Relaxed point defects in AgInSnS4 (Imma)

Each is one defect in a periodic cell, named by the atoms that it adds and removes. Nearby atoms may have rearranged, and its site needn't be the most stable one. Unless it was free, the lattice is the bulk crystal's, which may come from another functional.

One interstitial In atom (Ag8In9S32Sn8, charge +3), loosely relaxed in r2SCAN+rVV10:
57
Lattice="-7.6168 -7.6166 0 7.6168 -7.6166 0 0 0 10.7799" pbc="T T T"
In -0.019 -7.617 0.023
In -0.009 -3.796 0.004
S -1.793 -13.334 0.12
S 1.783 -13.333 0.117
S 1.746 -5.685 0.143
S -1.775 -5.676 0.153
Ag -3.842 -9.518 1.286
Ag 3.781 -9.526 1.269
S -0.007 -15.1 2.648
Sn 1.892 -13.337 2.648
S -0.011 -11.585 2.629
Sn 5.706 -5.726 2.648
S -0.018 -7.454 2.681
Sn -1.928 -5.684 2.675
Sn 1.903 -5.696 2.667
S -3.79 -7.477 2.779
S 3.767 -7.484 2.777
S -3.827 -3.937 2.773
S -0.006 -3.88 2.774
S 3.799 -3.945 2.765
Ag 0.016 -9.612 4.055
Ag 0.004 -0.342 5.08
S 5.566 -5.749 5.245
S -5.598 -5.752 5.251
S -1.934 -5.618 5.269
S 1.909 -5.627 5.27
In -3.732 -11.43 5.389
In 3.705 -11.43 5.401
In -3.823 -7.62 5.382
In 3.798 -7.618 5.385
In -0.012 -3.815 5.399
S -2.046 -9.484 5.513
S 2.029 -9.485 5.523
S -1.928 -1.997 5.522
S 1.915 -1.997 5.521
Ag -0.034 -7.324 5.652
Ag -0.041 -13.265 6.704
S -3.809 -11.285 8.013
S 3.796 -11.283 8.019
S -3.845 -7.752 7.992
S 3.83 -7.746 7.996
S -0.012 -3.734 8.008
S -0.008 -11.267 8.132
Sn -1.905 -9.504 8.113
Sn 1.89 -9.499 8.121
Sn 5.695 -9.532 8.12
S -0.011 -7.737 8.116
Sn 1.905 -1.923 8.117
S -0.005 -0.15 8.108
Ag -3.775 -5.718 9.49
Ag 3.804 -5.71 9.504
S -1.797 -9.502 10.645
S 1.767 -9.499 10.646
S -1.769 -1.913 10.644
S 1.758 -1.921 10.639
In -0.002 -15.212 10.75
In -0.01 -11.421 10.769

One interstitial In atom (Ag8In9S32Sn8, charge +1), loosely relaxed in r2SCAN+rVV10:
57
Lattice="-7.6168 -7.6166 0 7.6168 -7.6166 0 0 0 10.7799" pbc="T T T"
In -0.009 -11.435 0.026
In -0.001 -0.076 0.019
S -1.736 -13.375 0.096
S 1.835 -13.352 0.086
S -1.801 -5.758 0.09
S 1.789 -5.761 0.099
Ag -3.804 -9.548 1.236
Ag 3.819 -9.433 1.266
S 0.02 -15.136 2.627
S 0.028 -11.585 2.633
S 0.031 -7.516 2.588
Sn -1.854 -5.763 2.635
Sn 5.724 -5.724 2.64
S 0.025 -3.972 2.599
S -3.77 -7.528 2.711
S 3.824 -7.481 2.717
Sn -5.684 -5.763 2.701
Sn 1.918 -5.725 2.653
S 3.824 -3.966 2.682
S -3.763 -3.949 2.671
Ag 0.029 -9.53 4.052
Ag 0.047 -1.955 4.062
S -5.522 -5.733 5.245
S -2.004 -5.728 5.191
S 2.039 -5.735 5.199
S 5.552 -5.739 5.169
In -3.718 -7.687 5.335
In -3.731 -3.789 5.264
In 3.805 -3.826 5.329
In 3.8 -7.64 5.353
S -1.983 -9.581 5.484
S 2.056 -9.568 5.484
S -5.559 -9.528 5.503
S 5.622 -9.519 5.463
Ag -0.082 -13.291 6.484
Ag 0.015 -5.726 6.609
S -3.777 -11.353 7.997
S 3.846 -11.303 8.006
Sn -1.851 -9.589 8.05
Sn 1.936 -9.474 8.022
S -3.741 -7.777 8.035
S 3.837 -7.75 8.001
Sn 1.967 -1.988 8.045
Sn -1.832 -1.885 8.018
S 0.048 -11.328 8.108
S 0.036 -7.763 8.081
S 0.04 -3.704 8.083
S 0.053 -0.13 8.097
In -5.394 -5.789 8.247
Ag 3.829 -5.742 9.497
Ag -3.712 -4.176 10.522
S -1.754 -9.553 10.623
S 1.81 -9.559 10.579
S -1.761 -1.95 10.611
S 1.798 -1.933 10.588
In 0.014 -7.653 10.728
In 0.028 -3.872 10.735

One interstitial In atom (Ag8In9S32Sn8, charge +2, atomic moments summing to 0.7 μB), loosely relaxed in r2SCAN+rVV10:
57
Lattice="-7.6168 -7.6166 0 7.6168 -7.6166 0 0 0 10.7799" pbc="T T T"
In -0.02 -7.617 0.022
In -0.011 -3.799 0.01
S -1.784 -13.334 0.124
S 1.775 -13.33 0.121
S -1.785 -5.697 0.15
S 1.757 -5.705 0.134
Ag -3.839 -9.513 1.276
Ag 3.774 -9.517 1.262
S -0.003 -15.098 2.643
S -0.009 -11.576 2.625
Sn 1.895 -13.333 2.655
S -0.014 -7.466 2.672
S 3.78 -7.48 2.75
Sn -1.926 -5.687 2.673
Sn 1.908 -5.698 2.658
Sn 5.71 -5.725 2.655
S 0.005 -3.884 2.707
S -3.799 -7.472 2.755
S -3.828 -3.931 2.769
S 3.806 -3.942 2.753
Ag 0.018 -9.61 4.062
Ag 0.005 -0.346 5.084
S -5.607 -5.728 5.249
S 5.578 -5.723 5.242
S -1.979 -5.668 5.274
S 1.954 -5.684 5.26
In -3.743 -11.426 5.381
In 3.719 -11.428 5.404
In -3.824 -7.62 5.384
In 3.801 -7.618 5.386
In -0.011 -3.818 5.401
S -5.661 -9.566 5.511
S 5.645 -9.554 5.524
S -2.034 -9.505 5.517
S 2.019 -9.508 5.53
Ag -0.031 -7.3 5.659
Ag -0.038 -13.257 6.705
S -3.807 -11.294 8.013
S 3.79 -11.288 8.028
S -3.837 -7.756 8.018
S 3.816 -7.746 8.024
S -0.01 -11.271 8.14
Sn -1.912 -9.507 8.109
Sn 1.891 -9.501 8.118
Sn 5.686 -9.529 8.124
S -0.014 -7.743 8.118
S -0.026 -3.723 8.083
Sn 1.909 -1.922 8.113
S -0.008 -0.147 8.105
Ag -3.789 -5.724 9.5
Ag 3.813 -5.716 9.514
S -1.795 -9.508 10.644
S 1.76 -9.506 10.647
S -1.78 -1.901 10.648
S 1.766 -1.908 10.634
In -0.001 -15.22 10.747
In -0.012 -11.421 10.772

S in place of one Ag atom (Ag7In8S33Sn8, charge +3), loosely relaxed in r2SCAN+rVV10:
56
Lattice="-7.6168 -7.6166 0 7.6168 -7.6166 0 0 0 10.7799" pbc="T T T"
S -1.787 -13.332 0.006
In 0.009 -3.822 0.043
In 0.009 -7.614 0.054
S -1.774 -5.716 0.202
S 1.797 -5.717 0.209
Ag -3.837 -9.526 1.336
Ag 3.783 -9.508 1.333
Sn -1.872 -13.331 2.471
Sn 1.89 -13.329 2.453
S 0.001 -15.084 2.581
S 0 -11.578 2.577
S 0.012 -7.465 2.715
Sn -1.906 -5.712 2.728
Sn 1.923 -5.71 2.743
S 0.011 -3.96 2.709
S -3.882 -7.461 2.806
S 3.899 -7.459 2.839
S -3.883 -3.962 2.804
S 3.902 -3.966 2.839
Ag 0.009 -9.569 4.059
Ag 0.012 -1.869 4.059
S 1.721 -13.329 5.209
S -1.668 -13.327 5.301
S -2.138 -5.709 5.3
S 2.15 -5.709 5.321
In -3.883 -11.304 5.443
In 3.887 -11.312 5.41
In -3.731 -7.722 5.415
In 3.73 -7.733 5.444
S -1.985 -9.57 5.55
S 1.983 -9.582 5.534
S -5.631 -9.458 5.534
S 5.631 -9.463 5.547
S 0.043 -13.328 6.344
Ag -0.027 -5.716 6.61
S -3.797 -11.274 8.039
S 3.775 -11.302 8.018
S 3.823 -7.763 8.04
S -3.843 -7.736 8.022
S -0.03 -11.2 8.107
Sn 1.896 -9.471 8.109
Sn -1.922 -9.439 8.131
S -0.002 -3.718 8.147
Sn -1.921 -1.981 8.127
Sn 1.893 -1.949 8.109
S -0.031 -0.22 8.109
S -0.001 -7.708 8.151
Ag -3.706 -5.704 9.502
Ag 3.739 -5.708 9.466
In -0.02 -11.393 10.727
S -1.798 -9.497 10.668
S 1.79 -9.521 10.652
S -1.796 -1.934 10.665
S 1.79 -1.911 10.651
In -0.018 -0.038 10.732
S 1.756 -13.331 10.768

S in place of one Ag atom (Ag7In8S33Sn8, charge +1), loosely relaxed in r2SCAN+rVV10:
56
Lattice="-7.6168 -7.6166 0 7.6168 -7.6166 0 0 0 10.7799" pbc="T T T"
S 1.765 -13.333 0.139
In -0.001 -11.432 0.095
S -1.792 -5.724 0.127
S 1.744 -5.725 0.105
In -0.007 -0.014 0.093
S -1.771 -13.332 0.178
Ag 3.792 -9.563 1.225
Ag -3.808 -9.482 1.222
S -0.029 -7.495 2.614
S -0.026 -3.947 2.619
S -0.01 -15.101 2.684
Sn 1.87 -13.32 2.662
S -0.013 -11.542 2.679
S -3.844 -7.48 2.738
S 3.769 -7.494 2.697
Sn -1.917 -5.719 2.679
Sn 1.88 -5.721 2.661
Sn 5.661 -5.708 2.726
S -3.833 -3.942 2.731
S 3.761 -3.933 2.69
Ag 0.038 -9.476 4.146
Ag 0.03 -1.949 4.12
S -5.605 -5.673 5.244
S -2.056 -5.715 5.235
S 1.979 -5.715 5.213
S 5.593 -5.7 5.221
In 3.814 -7.56 5.342
In 3.792 -3.852 5.331
In 3.846 -11.385 5.365
In -3.801 -7.633 5.372
S -5.585 -9.515 5.54
S -2.046 -9.541 5.493
S 2.049 -9.508 5.544
S 5.591 -9.487 5.517
Ag -0.044 -5.73 6.672
S 0.559 -13.276 7.196
S -3.832 -11.325 8.017
S 3.814 -11.289 8.028
Sn -1.99 -9.527 8.022
S -3.82 -7.746 8.03
S 3.816 -7.705 8.033
S 0.018 -11.406 8.116
Sn 1.986 -9.464 8.078
Sn 5.663 -9.519 8.056
S -0.02 -7.827 8.083
S -0.02 -3.636 8.093
Sn 1.936 -1.935 8.078
S -0.019 -0.059 8.176
Ag -3.803 -5.705 9.519
Ag 3.836 -5.689 9.574
S -1.781 -9.569 10.565
S 1.761 -9.538 10.602
S -1.787 -1.893 10.603
S 1.767 -1.906 10.611
In -0.027 -7.629 10.744
In -0.019 -3.817 10.751

S in place of one Ag atom (Ag7In8S33Sn8, charge +2, atomic moments summing to 0.7 μB), loosely relaxed in r2SCAN+rVV10:
56
Lattice="-7.6168 -7.6166 0 7.6168 -7.6166 0 0 0 10.7799" pbc="T T T"
S -1.788 -13.331 0.019
In 0.014 -7.604 0.058
In 0.014 -3.825 0.055
S -1.771 -5.714 0.207
S 1.804 -5.714 0.217
Ag -3.834 -9.528 1.338
Ag 3.784 -9.509 1.338
Sn -5.711 -5.712 2.44
Sn -1.876 -13.329 2.488
S 0.007 -15.084 2.57
S 0.006 -11.575 2.57
S 0.014 -7.468 2.726
Sn -1.899 -5.713 2.736
S 0.013 -3.958 2.724
S -3.861 -7.466 2.786
S 3.883 -7.46 2.826
Sn 1.923 -5.712 2.754
S -3.86 -3.958 2.785
S 3.883 -3.964 2.825
Ag 0.01 -9.579 4.074
Ag 0.01 -1.849 4.073
S 1.809 -13.328 5.113
S -1.735 -13.328 5.215
S -2.146 -5.711 5.301
S 2.169 -5.712 5.328
In -3.839 -11.312 5.445
In 3.843 -11.322 5.408
In -3.774 -7.715 5.411
In 3.778 -7.727 5.447
S 1.985 -9.552 5.544
S -5.632 -9.486 5.544
S -1.989 -9.539 5.557
S 5.628 -9.499 5.556
S 0.06 -13.33 6.188
Ag -0.019 -5.714 6.582
S -3.796 -11.267 8.049
S 3.762 -11.3 8.028
S 3.821 -7.772 8.05
S -3.854 -7.74 8.03
Sn 1.87 -9.474 8.121
Sn -1.912 -9.439 8.147
Sn -1.913 -1.985 8.146
Sn 1.869 -1.949 8.122
S -0.049 -0.23 8.15
S -0.048 -11.195 8.15
S -0.005 -7.685 8.163
S -0.006 -3.74 8.162
Ag -3.703 -5.709 9.508
Ag 3.748 -5.71 9.47
In -0.027 -11.378 10.728
S -1.802 -9.472 10.689
S 1.787 -9.503 10.668
S -1.803 -1.956 10.688
S 1.787 -1.926 10.668
In -0.028 -0.051 10.728
S 1.752 -13.331 10.759

S in place of one In atom (Ag8In7S33Sn8, charge +1), relaxed in r2SCAN+rVV10:
56
Lattice="-7.6168 -7.6166 0 7.6168 -7.6166 0 0 0 10.7799" pbc="T T T"
In -0.001 -7.619 0.001
In 0.005 -3.79 0.036
S -0.016 -0.02 0.01
S -1.721 -13.455 0.103
S 1.722 -13.449 0.089
S 1.785 -5.692 0.15
S -1.777 -5.689 0.154
Ag -3.852 -9.519 1.234
Ag 3.799 -9.513 1.239
S -0.005 -15.185 2.489
S 0.001 -11.62 2.599
S 0.002 -7.497 2.648
S -3.795 -7.493 2.736
S 3.79 -7.49 2.74
Sn -5.694 -5.746 2.653
Sn -1.899 -5.717 2.701
Sn 1.896 -5.716 2.701
Sn 5.693 -5.745 2.669
S -3.819 -3.956 2.706
S 3.813 -3.957 2.71
S -0.001 -3.946 2.665
Ag 0.019 -9.582 4.099
Ag 0.021 -1.883 4.115
S -5.607 -5.735 5.208
S 5.597 -5.732 5.217
S -2.038 -5.696 5.252
S 2.03 -5.7 5.257
In -3.81 -11.421 5.388
In 3.806 -11.421 5.383
In -3.804 -7.613 5.39
In 3.8 -7.614 5.392
S -2.033 -9.529 5.524
S 2.033 -9.532 5.526
S -5.6 -9.495 5.555
S 5.602 -9.494 5.55
Ag -0.019 -13.353 6.655
Ag -0.024 -5.662 6.678
S -3.797 -7.737 8.044
S 3.796 -7.737 8.041
S -3.821 -11.269 8.067
S -0.001 -11.29 8.109
S 3.825 -11.269 8.066
Sn -5.705 -9.478 8.103
Sn -1.9 -9.515 8.08
Sn 1.898 -9.516 8.077
Sn 5.701 -9.479 8.1
S -0.003 -7.738 8.132
S -0.007 -3.614 8.176
S -0.006 -0.064 8.258
Ag -3.802 -5.696 9.544
Ag 3.847 -5.704 9.54
S -1.782 -9.549 10.63
S 1.775 -9.547 10.625
In 0.001 -11.46 10.735
S -1.714 -1.773 10.696
S 1.707 -1.784 10.682

Ag in place of one S atom (Ag9In8S31Sn8, charge +1), relaxed in r2SCAN+rVV10:
56
Lattice="-7.6168 -7.6166 0 7.6168 -7.6166 0 0 0 10.7799" pbc="T T T"
In 0.039 -11.423 0.011
In -7.578 -7.619 0.011
S -1.746 -13.329 0.091
S -1.767 -5.713 0.119
S 1.791 -5.713 0.128
S 1.812 -13.329 0.23
Ag -3.789 -9.498 1.248
Ag 3.828 -9.546 1.249
S -0.05 -15.122 2.63
S -0.051 -11.538 2.63
S 0.001 -7.472 2.632
Sn 5.7 -5.714 2.618
S 0.001 -3.953 2.634
S -3.795 -7.503 2.749
S 3.801 -7.484 2.716
Sn -1.906 -5.713 2.656
Sn 1.904 -5.713 2.679
S -3.796 -3.924 2.749
S 3.802 -3.942 2.716
Sn 1.869 -13.331 2.792
Ag 0.053 -9.499 4.085
Ag 0.053 -1.924 4.087
S -2.1 -5.712 5.246
S 2.016 -5.713 5.238
S 5.569 -5.712 5.185
In -3.696 -7.725 5.346
In -3.697 -3.7 5.345
In 3.803 -7.608 5.358
In 3.803 -3.817 5.358
Ag 1.785 -13.329 5.542
S -1.972 -9.573 5.534
S 2.047 -9.552 5.519
S -5.569 -9.489 5.519
S 5.644 -9.47 5.534
Ag -0.056 -5.713 6.624
Ag -0.508 -13.331 7.026
S -3.779 -11.299 8.014
S 3.811 -11.305 8.003
S -3.807 -7.739 8.004
S 3.837 -7.743 8.013
S 0.044 -11.268 8.14
Sn -5.666 -9.556 8.083
Sn -1.884 -9.512 8.086
Sn 1.951 -9.489 8.083
S 0.02 -7.751 8.102
S 0.018 -3.677 8.103
Sn -1.884 -1.914 8.085
S 0.045 -0.159 8.142
Ag -3.8 -5.712 9.524
Ag 3.835 -5.713 9.502
S -1.757 -9.515 10.617
S 1.806 -9.511 10.621
S -1.757 -1.912 10.617
S 1.806 -1.915 10.62
In 0.019 -7.611 10.759
In 0.019 -3.816 10.76

Ag in place of one S atom (Ag9In8S31Sn8, charge +3), loosely relaxed in r2SCAN+rVV10:
56
Lattice="-7.6168 -7.6166 0 7.6168 -7.6166 0 0 0 10.7799" pbc="T T T"
In 0.008 -7.583 0.011
In -7.612 -7.615 0.098
In 0.002 -3.794 0.061
S -1.743 -13.286 0.199
S 1.752 -13.291 0.204
S -1.769 -5.706 0.188
S 1.781 -5.704 0.182
In 0.002 -11.413 0.292
Ag -3.8 -9.506 1.28
Ag 3.76 -9.536 1.273
S 0.005 -7.435 2.634
S -0.001 -15.061 2.74
Sn -1.909 -5.691 2.727
Sn 1.917 -5.687 2.727
Sn 5.676 -5.699 2.746
S 0.004 -3.944 2.698
S 0.001 -11.502 2.808
S -3.807 -7.486 2.785
S 3.804 -7.485 2.771
Sn -5.68 -5.702 2.754
S -3.813 -3.92 2.807
S 3.814 -3.913 2.804
Ag 0.026 -1.962 4.148
Ag 0.027 -9.257 4.184
S -5.61 -5.661 5.325
S -2.032 -5.732 5.294
S 2.03 -5.728 5.297
S 5.609 -5.663 5.309
In -3.791 -7.604 5.407
In 3.799 -7.596 5.395
In -3.736 -3.796 5.449
In 3.746 -3.799 5.451
Ag 0.011 -11.648 5.621
S -5.575 -9.479 5.59
S 5.587 -9.475 5.587
Ag -0.014 -14.831 5.726
S -1.974 -9.586 5.689
S 1.996 -9.568 5.679
Ag -0.022 -5.747 6.716
S -3.813 -11.217 8.106
S 3.822 -11.217 8.101
S -0.002 -7.824 8.147
S -3.917 -7.595 8.082
S 3.916 -7.604 8.082
Sn -2.15 -9.272 8.181
Sn 2.143 -9.279 8.172
S 0.003 -3.7 8.173
Sn -1.837 -1.899 8.161
Sn 1.84 -1.898 8.158
S 0.001 -0.105 8.179
Ag -3.792 -5.562 9.637
Ag 3.837 -5.579 9.63
S -1.748 -9.567 10.626
S 1.746 -9.579 10.616
S -1.773 -1.879 10.697
S 1.776 -1.881 10.691

Ag in place of one S atom (Ag9In8S31Sn8, charge -1), relaxed in r2SCAN+rVV10:
56
Lattice="-7.6168 -7.6166 0 7.6168 -7.6166 0 0 0 10.7799" pbc="T T T"
In 0.008 -15.177 0.045
In 0.008 -3.763 0.007
S -1.757 -13.248 0.129
S 1.758 -13.243 0.13
S -1.787 -5.661 0.146
S 1.779 -5.669 0.144
In -0.002 -11.28 0.216
Ag -3.817 -9.49 1.33
Ag 3.825 -9.526 1.283
S -0.007 -7.439 2.609
S 0.002 -3.906 2.643
S 0 -15.053 2.662
Sn 1.93 -13.297 2.707
S 3.827 -7.45 2.727
S -3.835 -7.438 2.744
Sn -1.896 -5.69 2.69
Sn 1.89 -5.702 2.679
Sn 5.681 -5.686 2.704
S 3.778 -3.933 2.738
S 0.002 -11.564 2.758
S -3.788 -3.919 2.751
Ag 0.028 -9.42 4.082
Ag 0.022 -1.875 4.099
S -1.999 -5.67 5.234
S 1.993 -5.68 5.221
S -5.531 -5.661 5.273
S 5.519 -5.666 5.257
S -2.093 -9.501 5.357
S 2.085 -9.509 5.411
In -3.758 -7.588 5.42
In 3.755 -7.59 5.408
In -3.727 -3.728 5.398
In 3.725 -3.731 5.384
S -5.618 -9.431 5.542
S 5.621 -9.425 5.532
Ag -0.015 -13.934 6.238
Ag -0.007 -5.677 6.726
Ag 0.058 -11.807 8.034
Sn -1.818 -9.732 8.028
S -3.602 -3.75 8.011
S 3.601 -3.774 7.997
Sn 1.845 -9.69 8.088
Sn -5.687 -9.53 8.104
Sn 5.708 -9.517 8.095
S -3.734 -7.85 8.05
S 3.754 -7.837 8.054
S 0.013 -7.738 8.135
S 0.001 -3.627 8.145
S 0.007 -0.097 8.19
Ag -3.796 -5.795 9.494
Ag 3.829 -5.793 9.509
S -1.783 -9.492 10.729
In -0.023 -7.579 10.711
S -1.76 -1.847 10.658
S 1.78 -1.847 10.663
S 1.76 -9.461 10.754

Ag in place of one S atom (Ag9In8S31Sn8, charge -3), loosely relaxed in r2SCAN+rVV10:
56
Lattice="-7.6168 -7.6166 0 7.6168 -7.6166 0 0 0 10.7799" pbc="T T T"
In -0.016 -3.714 0.023
S 1.732 -9.414 0.056
S -1.805 -5.645 0.149
S 1.754 -5.625 0.118
S -1.865 -13.188 0.193
In -0.043 -11.189 0.434
Ag -3.833 -9.542 1.301
Ag 3.857 -9.468 1.312
S 7.434 -7.529 2.58
S 0.023 -7.424 2.59
Sn -5.58 -5.754 2.576
S 0.036 -3.917 2.637
S 3.778 -7.426 2.748
Sn -1.888 -5.718 2.719
Sn 1.891 -5.69 2.67
Sn 5.672 -5.706 2.738
S 3.754 -3.93 2.767
S -3.563 -3.829 2.789
S -0.137 -11.541 2.874
S -3.575 -7.611 2.868
Ag -0.033 -9.335 4.123
Ag 0.023 -1.898 4.082
S 1.974 -5.681 5.234
S 2.098 -9.52 5.343
S -5.472 -5.69 5.263
S -1.937 -5.673 5.262
S 5.49 -5.686 5.302
In 3.73 -7.598 5.417
In -3.708 -3.744 5.356
In 3.707 -3.745 5.396
S -2.079 -9.546 5.468
S -5.617 -9.435 5.55
S 5.63 -9.413 5.519
In -3.721 -7.576 5.479
Ag 0.03 -13.835 6.253
Ag 0.009 -5.674 6.792
S -3.523 -3.8 7.949
Sn -1.694 -9.916 8.018
S 3.75 -7.84 8.039
S 3.636 -3.764 8.018
Sn -1.906 -1.927 8.049
Sn 1.85 -9.699 8.057
Sn -5.664 -9.49 8.119
S -3.71 -7.887 8.08
S -0.051 -7.764 8.122
S -0.055 -0.146 8.116
S 0.056 -3.622 8.168
Ag 0.189 -11.952 8.355
Ag -3.786 -5.833 9.461
Ag 3.801 -5.818 9.483
S 1.461 -13.068 10.254
S -1.793 -1.829 10.599
S -1.806 -9.479 10.675
In -0.035 -7.549 10.668
S 1.748 -1.758 10.675
In -0.086 -15.083 10.766

Ag in place of one S atom (Ag9In8S31Sn8, charge +2, atomic moments summing to 0.6 μB), loosely relaxed in r2SCAN+rVV10:
56
Lattice="-7.6168 -7.6166 0 7.6168 -7.6166 0 0 0 10.7799" pbc="T T T"
In -0.026 -7.578 0.007
In -7.599 -7.603 0.097
In -0.003 -3.787 0.057
S -1.754 -13.285 0.199
S 1.742 -13.26 0.191
S -1.796 -5.681 0.188
S 1.764 -5.703 0.184
In -0.035 -11.372 0.302
Ag -3.81 -9.497 1.347
Ag 3.765 -9.546 1.269
S -0.002 -7.421 2.641
S 0 -15.059 2.73
Sn -1.917 -5.675 2.731
Sn 1.902 -5.693 2.714
Sn 5.665 -5.711 2.74
S -0.002 -3.93 2.699
S 0.013 -11.527 2.822
S -3.823 -7.457 2.8
S 3.797 -7.497 2.766
Sn -5.675 -5.691 2.753
S -3.815 -3.903 2.821
S 3.79 -3.937 2.788
Ag 0.004 -1.93 4.147
Ag 0.019 -9.274 4.156
S -5.607 -5.654 5.34
S -2.021 -5.714 5.3
S 2.02 -5.732 5.274
S 5.6 -5.668 5.297
In -3.776 -7.608 5.443
In 3.792 -7.601 5.384
In 3.713 -3.784 5.432
S -2.059 -9.573 5.498
In -3.744 -3.798 5.476
Ag -0.013 -11.645 5.633
S -5.606 -9.457 5.591
S 5.579 -9.478 5.587
S 1.991 -9.561 5.673
Ag -0.02 -14.786 5.763
Ag 0.001 -5.695 6.72
S -3.923 -11.301 8.058
S 3.807 -11.203 8.116
Sn -1.939 -9.551 8.135
S -3.746 -7.752 8.103
S 3.957 -7.603 8.075
Sn -5.725 -9.505 8.169
Sn 2.131 -9.223 8.176
S 0.083 -7.728 8.165
S -0.004 -3.67 8.183
Sn -1.83 -1.889 8.165
S 0.029 -0.1 8.193
Ag -3.813 -5.642 9.573
Ag 3.814 -5.597 9.637
S 1.747 -9.563 10.618
S -1.769 -1.862 10.704
S 1.782 -1.879 10.71
S -1.752 -9.531 10.753

Ag in place of one Sn atom (Ag9In8S32Sn7, charge -3), relaxed in r2SCAN+rVV10:
56
Lattice="-7.6168 -7.6166 0 7.6168 -7.6166 0 0 0 10.7799" pbc="T T T"
S 1.745 -13.331 0.042
In -0.01 -7.624 0.015
In -0.012 -3.806 0.01
S -1.809 -13.333 0.124
In 0.046 -11.473 0.055
In -7.57 -7.576 0.061
S -1.783 -5.714 0.114
S 1.765 -5.714 0.125
Ag -3.774 -9.536 1.281
Ag 3.839 -9.502 1.28
S -0.141 -11.484 2.615
S 7.478 -7.56 2.619
S 0.019 -7.46 2.641
S 0.018 -3.967 2.639
Sn -1.826 -13.331 2.692
Ag 1.905 -13.317 2.691
S 3.783 -7.456 2.745
Sn -1.984 -5.715 2.699
Sn 1.899 -5.712 2.695
S 3.784 -3.97 2.746
S -3.675 -7.557 2.769
S -3.674 -3.87 2.767
Ag -0.041 -9.508 4.108
Ag -0.035 -1.922 4.109
In 3.756 -11.471 5.328
In -3.863 -7.569 5.33
S -5.563 -5.711 5.343
S -2.006 -5.713 5.267
S 2.039 -5.713 5.263
S 5.588 -5.712 5.276
In -3.801 -11.42 5.376
In 3.816 -7.621 5.374
S -5.613 -9.539 5.531
S 2.004 -9.501 5.529
S -2.055 -9.503 5.556
S 5.563 -9.537 5.555
Ag 0.021 -13.325 6.71
Ag -0.007 -5.713 6.664
S -3.818 -11.294 8.033
S 3.818 -11.27 8.027
S -3.8 -7.77 8.033
S 3.799 -7.745 8.03
S -0.014 -11.266 8.137
Sn -5.714 -9.511 8.083
Sn -1.909 -9.519 8.083
Sn 1.904 -9.529 8.081
Sn 5.709 -9.52 8.082
S 0.006 -7.747 8.137
S 0.004 -3.678 8.135
S -0.015 -0.156 8.137
Ag -3.831 -5.702 9.465
Ag 3.81 -5.711 9.504
S -1.76 -9.537 10.611
S 1.8 -9.504 10.634
S -1.762 -1.891 10.61
S 1.802 -1.927 10.634

Ag in place of one Sn atom (Ag9In8S32Sn7, charge -2, atomic moments summing to 0.8 μB), relaxed in r2SCAN+rVV10:
56
Lattice="-7.6168 -7.6166 0 7.6168 -7.6166 0 0 0 10.7799" pbc="T T T"
In -0.004 -7.618 0.009
In -0.005 -3.808 0.007
S -1.787 -13.331 0.125
In 0.029 -11.446 0.056
In -7.586 -7.598 0.058
S -1.774 -5.713 0.119
S 1.776 -5.713 0.13
S 1.766 -13.329 0.171
Ag -3.786 -9.531 1.276
Ag 3.83 -9.511 1.277
S -0.118 -11.5 2.627
S 0.016 -7.463 2.641
S 7.499 -7.542 2.627
S 0.014 -3.963 2.641
Sn -1.847 -13.329 2.694
S 3.789 -7.464 2.746
Ag -5.714 -5.715 2.694
Sn -1.968 -5.714 2.696
Sn 1.903 -5.712 2.695
S 3.789 -3.961 2.745
S -3.694 -7.545 2.762
S -3.699 -3.885 2.759
Ag -0.028 -9.511 4.111
Ag -0.026 -1.916 4.11
S -5.581 -5.711 5.217
In 3.774 -11.445 5.33
In -3.845 -7.594 5.331
S -2.027 -5.712 5.265
S 2.029 -5.712 5.259
S 5.576 -5.712 5.27
In 3.807 -7.617 5.379
In 3.807 -3.807 5.379
S -5.608 -9.536 5.533
S 2.008 -9.505 5.533
S -2.046 -9.514 5.557
S 5.572 -9.526 5.556
Ag 0.029 -13.328 6.65
Ag -0.019 -5.713 6.657
S -3.818 -11.287 8.038
S 3.801 -11.289 8.03
S -3.817 -7.753 8.032
S 3.799 -7.752 8.037
S 0.004 -11.29 8.137
Sn -5.717 -9.51 8.082
Sn -1.906 -9.52 8.083
Sn 1.902 -9.531 8.082
Sn 5.711 -9.519 8.082
S 0.005 -7.752 8.13
S 0.003 -3.673 8.13
S 0.003 -0.134 8.138
Ag -3.843 -5.708 9.518
Ag 3.823 -5.711 9.509
S -1.769 -9.526 10.608
S 1.796 -9.505 10.632
S -1.77 -1.9 10.608
S 1.796 -1.921 10.631

Ag in place of one In atom (Ag9In7S32Sn8, charge -2), relaxed in r2SCAN+rVV10:
56
Lattice="-7.6168 -7.6166 0 7.6168 -7.6166 0 0 0 10.7799" pbc="T T T"
In 0.001 -7.623 0.001
Ag 7.578 -7.65 0.041
S 1.763 -5.72 0.149
S -1.805 -13.286 0.184
S 1.795 -13.3 0.164
S -1.758 -5.722 0.151
Ag -3.831 -9.56 1.216
Ag 3.778 -9.558 1.226
S -0.001 -15.052 2.746
Sn -1.877 -13.337 2.67
Sn 1.877 -13.345 2.657
S 0.005 -11.525 2.657
S -3.798 -7.499 2.734
S 0.004 -7.476 2.651
S 3.794 -7.494 2.734
Sn -1.91 -5.709 2.689
Sn 1.91 -5.705 2.693
S 0.001 -3.937 2.666
S -3.801 -3.943 2.751
S 3.792 -3.934 2.759
Ag 0.022 -9.504 4.135
Ag 0.023 -1.87 4.166
S -5.569 -5.696 5.236
S -2.033 -5.716 5.236
S 2.026 -5.719 5.244
S 5.564 -5.694 5.238
In -3.81 -11.419 5.389
In 3.806 -11.42 5.381
In -3.819 -7.61 5.392
In 3.82 -7.61 5.39
S -5.564 -9.527 5.54
S -2.027 -9.506 5.532
S 2.032 -9.506 5.536
S 5.568 -9.529 5.53
Ag -0.018 -13.369 6.613
Ag -0.025 -5.74 6.639
S -3.795 -11.29 8.016
S 3.799 -11.29 8.01
S -3.789 -7.726 8.047
S 3.797 -7.728 8.041
S -0.006 -0.175 8.043
S -0.001 -11.293 8.099
Sn -1.913 -9.522 8.085
Sn 1.914 -9.523 8.084
S -0.001 -7.759 8.127
S -0.002 -3.701 8.104
Sn -1.879 -1.886 8.106
Sn 1.877 -1.878 8.109
Ag 3.827 -5.659 9.555
Ag -3.789 -5.638 9.566
S -1.759 -9.523 10.628
S 1.755 -9.526 10.622
S -1.817 -1.974 10.597
S 1.795 -1.954 10.594
In 0 -11.492 10.768
In 0 -3.763 10.77
